Relaxed structures from a DFT study of Sn on As's site at the extrinsic stacking fault on (111) in GaAs (F-43m)

They can include metastable forms, forms that only their symmetry keeps from distorting, and reference structures, such as a clean host or a free molecule. Many lattices were held, and may come from another functional. Learned potentials proposed many of the starting structures, and made any amorphous part.

A periodic cell with the fault and a point defect at one site (83 As, 84 Ga and 1 Sn atoms, charge -1), relaxed in r2SCAN:
168
Lattice="12.0318 -6.9465 0 0 13.8931 0 0 0 22.9622" pbc="T T T"
As 10.023 -3.471 2.433
As 0.002 0 2.434
As 4.011 0.001 2.434
As 8.02 0.001 2.435
As 12.029 0.001 2.432
As 2.007 3.472 2.433
As 6.015 3.472 2.433
As 10.03 3.475 2.433
As 4.011 6.944 2.434
As 8.025 6.948 2.433
As 2.006 10.415 2.433
As 6.016 10.415 2.432
Ga 12.029 -4.627 3.248
Ga 6.014 -1.163 3.249
Ga 8.025 2.32 3.248
Ga 2.001 5.789 3.248
Ga 6.022 5.789 3.249
Ga 2.008 12.73 3.249
Ga 8.022 -4.631 3.257
Ga 10.025 -1.157 3.256
Ga 4.011 2.315 3.265
Ga 10.029 5.789 3.257
Ga 0.001 9.262 3.258
Ga 4.011 9.259 3.256
As 8.022 -4.632 5.71
As 12.024 -4.627 5.696
As 6.016 -1.168 5.696
As 10.026 -1.158 5.709
As 4.011 2.314 5.713
As 8.029 2.319 5.696
As 1.997 5.793 5.696
As 6.024 5.792 5.696
As 10.027 5.788 5.71
As 0 9.261 5.71
As 4.011 9.261 5.709
As 2.006 12.725 5.697
Ga 10.027 -5.789 6.537
Ga 4.011 -2.316 6.539
Ga 8.022 -2.316 6.538
Ga 1.988 1.147 6.513
Ga 6.035 1.146 6.513
Ga 10.027 1.157 6.537
Ga 0.001 4.63 6.539
Ga 8.022 4.63 6.539
Ga 4.011 4.651 6.513
Ga 2.006 8.103 6.537
Ga 6.017 8.103 6.537
Ga 0.001 11.577 6.538
As 10.028 -5.789 9.003
As 4.011 -2.314 9.007
As 8.02 -2.315 9.003
As 1.993 1.149 8.96
As 6.029 1.149 8.96
As 10.025 1.157 9.003
As 0.003 4.628 9.006
As 4.011 4.644 8.96
As 8.019 4.628 9.007
As 2.006 8.101 9.003
As 6.016 8.101 9.003
As 0.002 11.578 9.003
Ga 4.01 2.314 9.749
Ga 8.021 -4.632 9.819
Ga 2.005 -1.151 9.832
Ga 10.027 -1.16 9.827
Ga 6.016 -1.15 9.832
Ga 0.007 2.31 9.832
Ga 8.014 2.309 9.832
Ga 2.013 5.783 9.831
Ga 6.008 5.783 9.831
Ga 10.025 5.787 9.827
Ga 0 9.261 9.819
Ga 4.01 9.261 9.827
As 8.022 -4.632 12.269
As 11.992 -4.619 12.286
As 6.025 -1.199 12.286
As 10.019 -1.154 12.281
Sn 4.011 2.315 12.278
As 8.062 2.327 12.286
As 1.976 5.815 12.286
As 6.047 5.816 12.286
As 10.035 5.792 12.282
As 0.001 9.261 12.269
As 4.011 9.253 12.281
As 1.996 12.693 12.286
Ga 10.002 -3.472 13.092
Ga 4.01 -0.072 13.125
Ga 0.011 0.005 13.095
Ga 8.01 0.006 13.095
Ga 12.018 0.018 13.092
Ga 1.944 3.507 13.125
Ga 6.078 3.508 13.124
Ga 10.052 3.475 13.092
Ga 4.011 6.933 13.095
Ga 8.036 6.965 13.092
Ga 1.995 10.396 13.093
Ga 6.026 10.396 13.092
As 10.023 -3.472 15.57
As 0.008 0.004 15.574
As 4.011 -0.032 15.599
As 8.015 0.004 15.574
As 12.029 0.002 15.569
As 1.979 3.488 15.599
As 6.043 3.489 15.598
As 10.032 3.475 15.57
As 4.012 6.938 15.574
As 8.026 6.95 15.57
As 2.005 10.414 15.57
As 6.017 10.415 15.569
Ga 8.022 -4.631 16.39
Ga 12.026 -4.627 16.406
Ga 6.017 -1.165 16.406
Ga 10.022 -1.154 16.385
Ga 4.012 2.315 16.358
Ga 8.029 2.32 16.405
Ga 2 5.792 16.405
Ga 6.024 5.792 16.405
Ga 10.034 5.792 16.385
Ga 0.001 9.261 16.39
Ga 4.012 9.255 16.385
Ga 2.006 12.727 16.406
As 8.022 -4.631 18.849
As 10.028 -1.159 18.846
As 4.011 2.315 18.83
As 10.026 5.788 18.846
As 0 9.262 18.85
As 4.011 9.263 18.846
As 12.026 -4.635 18.86
As 6.023 -1.163 18.86
As 8.028 2.311 18.86
As 2.006 5.796 18.86
As 6.017 5.796 18.86
As 1.999 12.731 18.86
Ga 4.011 -2.316 19.666
Ga 8.027 -2.317 19.671
Ga 2.01 1.16 19.662
Ga 6.013 1.159 19.662
Ga 10.031 1.154 19.671
Ga 0.001 4.631 19.666
Ga 4.011 4.626 19.662
Ga 8.022 4.631 19.666
Ga 12.028 4.629 19.671
Ga 2.007 8.109 19.67
Ga 6.016 8.109 19.67
Ga 10.023 8.101 19.671
As 10.026 -5.789 22.126
As 4.011 -2.316 22.124
As 8.022 -2.316 22.126
As 2.006 1.158 22.12
As 6.016 1.158 22.12
As 10.027 1.157 22.126
As 0 4.631 22.124
As 4.011 4.63 22.12
As 8.022 4.631 22.124
As 2.006 8.105 22.126
As 6.016 8.105 22.125
As 0 11.577 22.126
Ga 6.016 -3.475 22.942
Ga 10.027 -3.473 22.943
Ga 0.001 0 22.941
Ga 4.011 0.001 22.942
Ga 8.021 0 22.942
Ga 2.007 3.473 22.941
Ga 6.016 3.473 22.941
Ga 10.028 3.474 22.943
Ga 0 6.947 22.942
Ga 4.011 6.946 22.942
Ga 8.023 6.946 22.943
Ga 2.006 10.419 22.943

A periodic cell with the fault and a point defect at one site (83 As, 84 Ga and 1 Sn atoms, charge -1), relaxed in r2SCAN:
168
Lattice="12.0318 -6.9465 0 0 13.8931 0 0 0 22.9622" pbc="T T T"
As 6.012 -3.472 2.439
As 10.011 -3.465 2.412
As 0.002 -0.001 2.429
As 4.01 -0.001 2.429
As 8.016 0.001 2.44
As 2.006 3.469 2.429
As 6.033 3.481 2.411
As 10.032 3.475 2.439
As 0.001 6.939 2.439
As 4.011 6.939 2.439
As 8.027 6.947 2.44
As 2.006 10.399 2.411
Ga 12.011 -4.62 3.231
Ga 4.034 2.327 3.23
Ga 2.006 12.709 3.231
Ga 8.02 -4.628 3.256
Ga 6.01 -1.155 3.265
Ga 10.022 -1.159 3.257
Ga 8.025 2.319 3.256
Ga 2.006 5.779 3.265
Ga 6.022 5.788 3.256
Ga 10.034 5.791 3.265
Ga 0.004 9.256 3.256
Ga 4.009 9.256 3.256
As 8.021 -4.629 5.709
As 12.022 -4.626 5.662
As 6.008 -1.154 5.719
As 10.024 -1.161 5.709
As 4.022 2.321 5.662
As 8.021 2.318 5.708
As 2.006 5.777 5.719
As 6.019 5.786 5.708
As 10.036 5.793 5.719
As 0.003 9.259 5.708
As 4.008 9.259 5.708
As 2.006 12.722 5.662
Ga 10.035 -5.777 6.541
Ga 8.015 -2.313 6.538
Ga 12.026 -2.33 6.541
Ga 2.007 1.157 6.454
Ga 6.009 1.169 6.541
Ga 10.027 1.157 6.531
Ga 4.018 4.618 6.541
Ga 8.029 4.634 6.538
Ga 2.006 8.095 6.538
Ga 6.016 8.103 6.531
Ga 0.015 11.577 6.541
Ga 3.997 11.577 6.541
As 8.012 -2.311 9.006
As 11.997 -2.289 9.012
Sn 2.004 1.158 9.001
As 6.057 1.174 9.012
As 10.027 1.157 8.999
As 8.03 4.636 9.007
As 12.026 4.586 9.011
As 4.046 4.658 9.012
As 2.005 8.093 9.006
As 6.016 8.104 8.999
As 9.985 8.121 9.011
As 4.016 11.534 9.011
Ga 11.969 -4.596 9.849
Ga 6.002 -1.151 9.811
Ga 10.008 -1.14 9.818
Ga 8.046 2.321 9.818
Ga 12.024 2.29 9.818
Ga 4.072 2.35 9.848
Ga 2.005 5.773 9.811
Ga 6.033 5.807 9.818
Ga 10.039 5.796 9.811
Ga 4.017 9.237 9.817
Ga 7.996 9.267 9.818
Ga 2.005 12.665 9.848
As 8.018 -4.624 12.279
As 12 -4.612 12.305
As 6.013 -1.155 12.273
As 10.019 -1.158 12.279
As 4.043 2.334 12.304
As 8.025 2.323 12.279
As 2.005 5.785 12.273
As 6.024 5.789 12.279
As 10.031 5.792 12.273
As 0.004 9.256 12.278
As 4.006 9.256 12.278
As 2.005 12.699 12.304
Ga 10.013 -3.466 13.132
Ga 0.007 0.005 13.091
Ga 4.003 0.004 13.089
Ga 8.019 0.006 13.096
Ga 12.028 -0.005 13.095
Ga 2.005 3.465 13.09
Ga 6.028 3.481 13.131
Ga 10.032 3.473 13.095
Ga 4.014 6.942 13.095
Ga 8.024 6.952 13.095
Ga 2.005 10.405 13.131
Ga 6.009 10.419 13.095
As 10.015 -3.466 15.598
As 0.003 0.002 15.568
As 4.01 0.001 15.567
As 8.019 0.004 15.572
As 12.03 -0.004 15.571
As 2.006 3.472 15.567
As 6.029 3.481 15.598
As 10.032 3.475 15.571
As 4.013 6.942 15.571
As 8.025 6.951 15.571
As 2.006 10.406 15.598
As 6.011 10.42 15.571
Ga 2.006 -1.159 16.389
Ga 6.012 -1.155 16.387
Ga 10.022 -1.15 16.401
Ga 0 2.317 16.39
Ga 4.013 2.317 16.389
Ga 8.031 2.317 16.401
Ga 12.029 2.308 16.4
Ga 2.006 5.784 16.387
Ga 6.022 5.796 16.401
Ga 10.032 5.792 16.388
Ga 4.015 9.254 16.4
Ga 8.013 9.263 16.4
As 2.006 -1.158 18.847
As 6.013 -1.157 18.843
As 0.001 2.315 18.847
As 4.011 2.315 18.847
As 2.006 5.785 18.842
As 10.03 5.79 18.843
As 10.025 -1.154 18.856
As 8.027 2.315 18.855
As 12.029 2.311 18.855
As 6.019 5.793 18.855
As 4.014 9.258 18.855
As 8.016 9.261 18.855
Ga 10.027 -5.788 19.664
Ga 4.011 -2.316 19.664
Ga 8.017 -2.313 19.664
Ga 2.007 1.157 19.668
Ga 6.017 1.157 19.664
Ga 10.027 1.157 19.682
Ga 0.001 4.63 19.665
Ga 4.012 4.631 19.664
Ga 8.028 4.634 19.663
Ga 2.006 8.098 19.663
Ga 6.017 8.103 19.681
Ga 0.001 11.576 19.664
As 10.027 -5.789 22.118
As 8.013 -2.312 22.116
As 2.006 1.157 22.122
As 6.017 1.157 22.118
As 10.027 1.157 22.135
As -0.001 4.629 22.119
As 4.012 4.629 22.118
As 8.031 4.635 22.116
As 2.006 8.093 22.116
As 6.017 8.103 22.134
As 0.002 11.575 22.118
As 4.01 11.575 22.118
Ga 6.014 -3.472 22.947
Ga 10.018 -3.469 22.928
Ga 4.013 -0.002 22.942
Ga 8.018 0 22.948
Ga 2.006 3.474 22.942
Ga 6.026 3.477 22.927
Ga 10.031 3.475 22.948
Ga 0.002 6.942 22.947
Ga 4.011 6.941 22.948
Ga 8.026 6.947 22.948
Ga 2.006 10.407 22.928
Ga 0 13.891 22.941

A periodic cell with the fault and a point defect at one site (83 As, 84 Ga and 1 Sn atoms, charge -1), relaxed in r2SCAN:
168
Lattice="12.0318 -6.9465 0 0 13.8931 0 0 0 22.9622" pbc="T T T"
As 6.02 -3.476 2.443
As 10.026 -3.474 2.439
As 0.001 -0.001 2.435
As 4.011 0 2.439
As 8.022 0 2.426
As 2.006 3.472 2.439
As 6.012 3.47 2.443
As 10.028 3.472 2.439
As 4.011 6.946 2.426
As 8.021 6.947 2.439
As 0 6.951 2.443
As 2.005 10.419 2.439
Ga 8.023 -4.632 3.261
Ga 2.005 -1.158 3.256
Ga 6.019 -1.157 3.252
Ga 10.024 -1.156 3.252
Ga 0 2.314 3.256
Ga 4.009 2.314 3.261
Ga 8.022 2.312 3.252
Ga 2.009 5.79 3.252
Ga 6.013 5.79 3.252
Ga 10.028 5.789 3.256
Ga 0.001 9.264 3.262
Ga 4.011 9.258 3.252
As 8.021 -4.631 5.713
As 2.007 -1.159 5.71
As 6.021 -1.157 5.705
As 10.023 -1.154 5.705
As 0 2.316 5.71
As 4.011 2.315 5.713
As 8.02 2.31 5.705
As 2.009 5.792 5.705
As 6.011 5.79 5.705
As 10.026 5.788 5.709
As 0 9.262 5.713
As 4.012 9.256 5.705
Ga 10.026 -5.788 6.538
Ga 4.019 -2.32 6.521
Ga 8.023 -2.316 6.54
Ga 2.007 1.158 6.538
Ga 6.015 1.156 6.54
Ga 10.027 1.159 6.54
Ga 0 4.64 6.521
Ga 4.009 4.63 6.54
Ga 8.014 4.626 6.521
Ga 2.006 8.106 6.54
Ga 6.018 8.103 6.54
Ga 0 11.576 6.538
As 10.028 -5.791 9
As 4.027 -2.325 8.98
As 8.025 -2.318 9.007
As 2.003 1.156 9
As 6.012 1.154 9.007
As 10.025 1.162 9.007
As 0 4.649 8.981
As 4.006 4.628 9.007
As 8.004 4.621 8.981
As 2.006 8.108 9.007
As 6.019 8.101 9.007
As 0 11.58 9
Ga 8.027 -4.636 9.834
Ga 2.027 -1.171 9.804
Ga 6.018 -1.163 9.827
Ga 10.028 -1.154 9.827
Ga -0.001 2.34 9.805
Ga 4.003 2.311 9.834
Ga 8.015 2.315 9.827
Ga 2.002 5.792 9.827
Ga 6.012 5.784 9.827
Ga 10.004 5.775 9.804
Ga -0.001 9.269 9.834
Ga 4.015 9.261 9.827
As 2.016 -1.165 12.233
As 0 2.327 12.233
As 10.015 5.782 12.233
As 8.029 -4.636 12.286
As 6.016 -1.161 12.277
As 10.029 -1.157 12.277
As 4.002 2.31 12.286
As 8.019 2.317 12.277
As 2.003 5.789 12.277
As 6.016 5.785 12.277
As 0 9.271 12.286
As 4.013 9.263 12.277
Ga -0.001 13.892 13.025
Ga 6.022 -3.478 13.105
Ga 10.039 -3.474 13.109
Ga 4.003 -0.012 13.109
Ga 8.021 -0.001 13.098
Ga 1.991 3.472 13.11
Ga 6.009 3.469 13.105
Ga 10.02 3.484 13.11
Ga 4.01 6.946 13.098
Ga 8.028 6.934 13.109
Ga 0 6.953 13.105
Ga 2.011 10.431 13.11
As 6.027 -3.48 15.574
As 10.022 -3.43 15.58
Sn 0.001 -0.001 15.57
As 4.053 -0.019 15.58
As 8.022 -0.002 15.567
As 9.991 3.446 15.58
As 2.011 3.518 15.58
As 6.006 3.467 15.574
As 4.011 6.946 15.566
As 7.981 6.928 15.58
As 0.001 6.958 15.574
As 2.042 10.393 15.58
Ga 8.036 -4.64 16.378
Ga 2.067 -1.193 16.418
Ga 6.042 -1.165 16.386
Ga 10.021 -1.133 16.385
Ga 3.997 2.307 16.378
Ga 8.003 2.296 16.386
Ga 0.001 2.384 16.418
Ga 2.013 5.814 16.386
Ga 5.991 5.781 16.386
Ga 9.967 5.754 16.418
Ga 4.03 9.243 16.386
Ga 0.001 9.278 16.378
As 8.026 -4.635 18.842
As 6.02 -1.165 18.849
As 10.031 -1.152 18.848
As 4.006 2.311 18.841
As 8.014 2.315 18.849
As 2.002 5.794 18.849
As 6.013 5.781 18.849
As 0.001 9.267 18.841
As 4.018 9.262 18.849
As 2.037 -1.177 18.877
As 0 2.351 18.877
As 9.995 5.77 18.877
Ga 10.034 -5.793 19.657
Ga 4.024 -2.323 19.696
Ga 8.028 -2.317 19.658
Ga 1.999 1.153 19.657
Ga 6.012 1.153 19.658
Ga 10.026 1.163 19.658
Ga 0.001 4.645 19.696
Ga 4.005 4.628 19.658
Ga 8.009 4.623 19.696
Ga 2.008 8.109 19.658
Ga 6.021 8.099 19.658
Ga 0 11.585 19.657
As 10.026 -5.789 22.121
As 4.023 -2.323 22.148
As 8.025 -2.318 22.12
As 2.006 1.157 22.121
As 6.013 1.156 22.12
As 10.028 1.161 22.12
As 0 4.644 22.148
As 4.008 4.628 22.12
As 8.01 4.624 22.148
As 2.005 8.108 22.12
As 6.019 8.102 22.12
As 0 11.576 22.121
Ga 10.028 -3.475 22.944
Ga 0.001 0 22.938
Ga 4.01 0 22.944
Ga 8.022 0 22.932
Ga 2.005 3.472 22.944
Ga 10.028 3.474 22.944
Ga 4.011 6.946 22.932
Ga 8.023 6.946 22.944
Ga 2.005 10.42 22.944
Ga 6.026 -3.479 22.951
Ga 6.007 3.467 22.951
Ga 0.001 6.957 22.951

A periodic cell with the fault and a point defect at one site (83 As, 84 Ga and 1 Sn atoms, charge -1), relaxed in r2SCAN:
168
Lattice="12.0318 -6.9465 0 0 13.8931 0 0 0 22.9622" pbc="T T T"
As 6.013 -3.473 2.434
As 10.028 -3.472 2.434
As 0.003 0.002 2.44
As 4.011 -0.015 2.391
As 8.018 0.002 2.441
As 1.993 3.48 2.391
As 6.03 3.481 2.391
As 10.025 3.475 2.434
As 0 6.944 2.433
As 4.011 6.943 2.441
As 8.022 6.944 2.434
As 2.008 10.421 2.434
Ga 8.021 -4.631 3.246
Ga 4.012 2.316 3.173
Ga 0 9.262 3.246
Ga 2.013 -1.154 3.261
Ga 6.009 -1.154 3.261
Ga 10.025 -1.156 3.258
Ga 0.007 2.321 3.261
Ga 8.015 2.32 3.262
Ga 2.005 5.78 3.261
Ga 6.017 5.78 3.262
Ga 10.029 5.79 3.259
Ga 4.011 9.26 3.259
As 8.021 -4.631 5.7
As 11.993 -4.644 5.718
As 6.047 -1.186 5.718
As 10.035 -1.162 5.714
Sn 4.012 2.315 5.705
As 8.063 2.303 5.719
As 1.997 5.829 5.718
As 6.026 5.83 5.719
As 10.019 5.784 5.715
As 0.001 9.262 5.7
As 4.011 9.271 5.715
As 1.975 12.707 5.718
Ga 4.011 -2.302 6.528
Ga 8.037 -2.335 6.525
Ga 10.053 1.155 6.525
Ga 0.012 4.624 6.527
Ga 8.011 4.624 6.528
Ga 12.018 4.61 6.525
Ga 1.996 8.126 6.524
Ga 6.027 8.127 6.525
Ga 10.002 8.103 6.525
Ga 1.946 1.123 6.556
Ga 6.078 1.123 6.556
Ga 4.012 4.701 6.556
As 4.011 -2.308 9.006
As 8.025 -2.319 9.002
As 1.979 1.143 9.031
As 6.044 1.142 9.031
As 10.032 1.156 9.003
As 0.007 4.627 9.005
As 8.015 4.627 9.007
As 12.029 4.628 9.002
As 4.012 4.662 9.031
As 2.005 8.109 9.002
As 6.017 8.109 9.003
As 10.022 8.103 9.002
Ga 8.021 -4.631 9.823
Ga 12.025 -4.635 9.837
Ga 6.022 -1.162 9.837
Ga 10.033 -1.162 9.816
Ga 4.011 2.315 9.791
Ga 8.029 2.311 9.838
Ga 2.006 5.796 9.836
Ga 6.016 5.796 9.838
Ga 10.021 5.785 9.817
Ga 0.001 9.262 9.822
Ga 4.01 9.269 9.817
Ga 1.999 12.732 9.837
As 8.022 -4.631 12.28
As 12.025 -4.626 12.289
As 6.016 -1.167 12.289
As 10.026 -1.157 12.276
As 4.011 2.315 12.261
As 8.029 2.32 12.29
As 1.998 5.793 12.289
As 6.024 5.793 12.29
As 10.028 5.79 12.277
As 0 9.262 12.28
As 4.011 9.261 12.276
As 2.006 12.727 12.29
Ga 10.021 -3.47 13.108
Ga 0.001 0.001 13.098
Ga 4.011 0.004 13.098
Ga 8.021 0 13.098
Ga 12.026 0.002 13.107
Ga 2.009 3.471 13.097
Ga 6.012 3.471 13.098
Ga 10.032 3.477 13.108
Ga 4.01 6.945 13.098
Ga 8.027 6.949 13.109
Ga 2.006 10.413 13.109
Ga 6.015 10.413 13.108
As 10.024 -3.471 15.578
As 0.003 0.001 15.568
As 4.011 0.001 15.57
As 8.019 0.001 15.568
As 12.028 0.002 15.577
As 2.007 3.473 15.57
As 6.016 3.473 15.57
As 10.03 3.476 15.578
As 4.011 6.944 15.568
As 8.026 6.948 15.578
As 2.006 10.416 15.578
As 6.016 10.415 15.577
Ga 8.022 -4.631 16.401
Ga 2.006 -1.158 16.391
Ga 6.016 -1.159 16.39
Ga 10.022 -1.154 16.393
Ga 0.001 2.316 16.39
Ga 4.012 2.315 16.395
Ga 8.022 2.316 16.391
Ga 2.005 5.789 16.39
Ga 6.017 5.789 16.391
Ga 10.033 5.792 16.393
Ga 0.001 9.262 16.401
Ga 4.012 9.255 16.393
As 2.007 -1.158 18.844
As 6.015 -1.159 18.844
As 10.018 -1.153 18.844
As 0 2.317 18.843
As 4.011 2.315 18.848
As 8.021 2.317 18.844
As 2.004 5.788 18.843
As 6.017 5.788 18.844
As 10.036 5.794 18.844
As 4.011 9.252 18.844
As 8.021 -4.631 18.854
As 0 9.262 18.854
Ga 10.03 -5.786 19.671
Ga 8.018 -2.314 19.671
Ga 12.023 -2.31 19.652
Ga 2.005 1.157 19.667
Ga 6.018 1.157 19.667
Ga 10.024 1.16 19.671
Ga 4.011 4.633 19.667
Ga 8.031 4.637 19.653
Ga 2.005 8.101 19.671
Ga 6.017 8.1 19.671
Ga 0.004 11.579 19.671
Ga 4.011 11.567 19.653
As 10.03 -5.786 22.124
As 8.017 -2.314 22.124
As 12.016 -2.306 22.098
As 2.007 1.159 22.117
As 6.015 1.158 22.118
As 10.023 1.161 22.124
As 4.011 4.629 22.117
As 8.037 4.641 22.099
As 2.005 8.1 22.124
As 6.017 8.099 22.125
As 0.005 11.58 22.124
As 4.01 11.559 22.098
Ga 10.025 -3.469 22.943
Ga 0.005 0.003 22.948
Ga 4.011 -0.025 22.92
Ga 8.017 0.003 22.949
Ga 12.027 0 22.942
Ga 1.984 3.486 22.92
Ga 6.038 3.486 22.92
Ga 10.029 3.478 22.944
Ga 4.011 6.941 22.949
Ga 8.026 6.947 22.944
Ga 2.008 10.416 22.943
Ga 6.014 10.416 22.943

A periodic cell with the fault and a point defect at one site (83 As, 84 Ga and 1 Sn atoms, charge -1), relaxed in r2SCAN:
168
Lattice="12.0318 -6.9465 0 0 13.8931 0 0 0 22.9622" pbc="T T T"
As 6.025 -3.478 2.437
As 10.018 -3.433 2.444
Sn 0 0 2.436
As 4.051 -0.013 2.443
As 8.021 -0.001 2.431
As 9.996 3.444 2.443
As 2.015 3.515 2.443
As 6.009 3.469 2.437
As 4.011 6.947 2.431
As 7.98 6.934 2.443
As 0 6.955 2.437
As 2.036 10.392 2.443
Ga 8.032 -4.637 3.246
Ga 6.039 -1.162 3.246
Ga 10.019 -1.136 3.245
Ga 4.001 2.309 3.245
Ga 8.007 2.297 3.245
Ga 2.014 5.812 3.246
Ga 5.992 5.784 3.245
Ga 4.027 9.245 3.245
Ga 0.001 9.274 3.245
Ga 2.066 -1.192 3.276
Ga 0.002 2.387 3.277
Ga 9.965 5.753 3.276
As 8.025 -4.633 5.709
As 2.038 -1.177 5.735
As 6.02 -1.166 5.71
As 10.031 -1.152 5.71
As 4.008 2.314 5.708
As 8.014 2.315 5.709
As 0.001 2.354 5.736
As 2.002 5.796 5.71
As 6.014 5.782 5.71
As 9.994 5.769 5.736
As 0 9.265 5.708
As 4.019 9.263 5.71
Ga 10.035 -5.794 6.523
Ga 8.028 -2.315 6.528
Ga 1.999 1.154 6.523
Ga 6.014 1.151 6.528
Ga 10.023 1.162 6.528
Ga 4.006 4.632 6.528
Ga 2.01 8.11 6.528
Ga 6.019 8.099 6.528
Ga 0.001 11.586 6.522
Ga 4.023 -2.322 6.565
Ga 0.001 4.646 6.565
Ga 8.01 4.623 6.565
As 10.027 -5.789 9.001
As 4.024 -2.323 9.031
As 8.026 -2.317 9.004
As 2.005 1.157 9.001
As 6.013 1.153 9.003
As 10.025 1.162 9.003
As 0.001 4.646 9.031
As 4.006 4.63 9.003
As 8.008 4.623 9.031
As 2.007 8.109 9.003
As 6.02 8.1 9.004
As 0 11.578 9
Ga 8.025 -4.634 9.823
Ga 2.006 -1.159 9.821
Ga 6.025 -1.159 9.832
Ga 10.022 -1.15 9.832
Ga 0 2.317 9.821
Ga 4.007 2.313 9.823
Ga 8.016 2.306 9.832
Ga 2.01 5.797 9.832
Ga 6.007 5.788 9.832
Ga 10.025 5.787 9.821
Ga 0 9.265 9.823
Ga 4.015 9.254 9.832
As 8.021 -4.63 12.278
As 2.006 -1.158 12.276
As 6.021 -1.155 12.283
As 10.023 -1.156 12.283
As 0.001 2.315 12.276
As 4.013 2.316 12.277
As 8.022 2.31 12.283
As 2.011 5.791 12.283
As 6.013 5.792 12.283
As 10.028 5.789 12.276
As 0.001 9.26 12.277
As 4.011 9.257 12.283
Ga 6.013 -3.472 13.1
Ga 10.027 -3.473 13.101
Ga 0 0 13.103
Ga 4.011 -0.001 13.1
Ga 8.022 0 13.116
Ga 2.005 3.473 13.1
Ga 6.019 3.474 13.099
Ga 10.026 3.473 13.1
Ga 0.001 6.943 13.099
Ga 4.011 6.946 13.117
Ga 8.022 6.946 13.101
Ga 2.006 10.42 13.101
As 6.009 -3.469 15.566
As 10.026 -3.474 15.568
As 0.001 0 15.571
As 4.012 0.001 15.568
As 8.023 0 15.582
As 2.008 3.472 15.568
As 6.025 3.478 15.565
As 10.029 3.472 15.568
As 0.001 6.937 15.565
As 4.012 6.946 15.582
As 8.023 6.948 15.568
As 2.005 10.419 15.568
Ga 8.013 -4.626 16.38
Ga 2.008 -1.158 16.394
Ga 6.014 -1.156 16.398
Ga 10.029 -1.161 16.398
Ga 0.002 2.316 16.394
Ga 4.022 2.321 16.38
Ga 8.026 2.318 16.398
Ga 2.006 5.785 16.398
Ga 6.021 5.79 16.398
Ga 10.027 5.788 16.394
Ga 0.002 9.251 16.38
Ga 4.009 9.264 16.398
As 8.006 -4.622 18.824
As 2.004 -1.157 18.843
As 6.013 -1.156 18.85
As 0.001 2.313 18.843
As 4.027 2.324 18.824
As 10.029 5.79 18.843
As 0.001 9.243 18.824
As 10.028 -1.163 18.85
As 8.026 2.317 18.85
As 2.006 5.784 18.85
As 6.021 5.79 18.85
As 4.008 9.264 18.85
Ga 10.005 -5.776 19.645
Ga 2.029 1.171 19.646
Ga 0.001 11.551 19.646
Ga 4.006 -2.312 19.673
Ga 8.018 -2.316 19.668
Ga 6.019 1.161 19.668
Ga 10.03 1.154 19.668
Ga 0.001 4.624 19.673
Ga 4.016 4.631 19.668
Ga 8.028 4.634 19.673
Ga 2.005 8.101 19.668
Ga 6.015 8.107 19.668
As 10.015 -5.782 22.078
As 4.009 -2.314 22.126
As 8.023 -2.318 22.121
As 2.017 1.165 22.079
As 6.014 1.157 22.121
As 10.028 1.159 22.121
As 0.001 4.628 22.126
As 4.011 4.629 22.121
As 8.024 4.632 22.126
As 2.005 8.106 22.121
As 6.019 8.104 22.121
As 0.001 11.563 22.078
Ga 6.015 -3.473 22.943
Ga 10.028 -3.483 22.948
Ga 0 -0.001 22.865
Ga 4.003 0.004 22.948
Ga 8.022 0 22.937
Ga 2.006 3.464 22.948
Ga 6.018 3.473 22.943
Ga 10.035 3.478 22.948
Ga 0.001 6.945 22.943
Ga 4.011 6.946 22.937
Ga 8.03 6.95 22.948
Ga 1.998 10.425 22.947
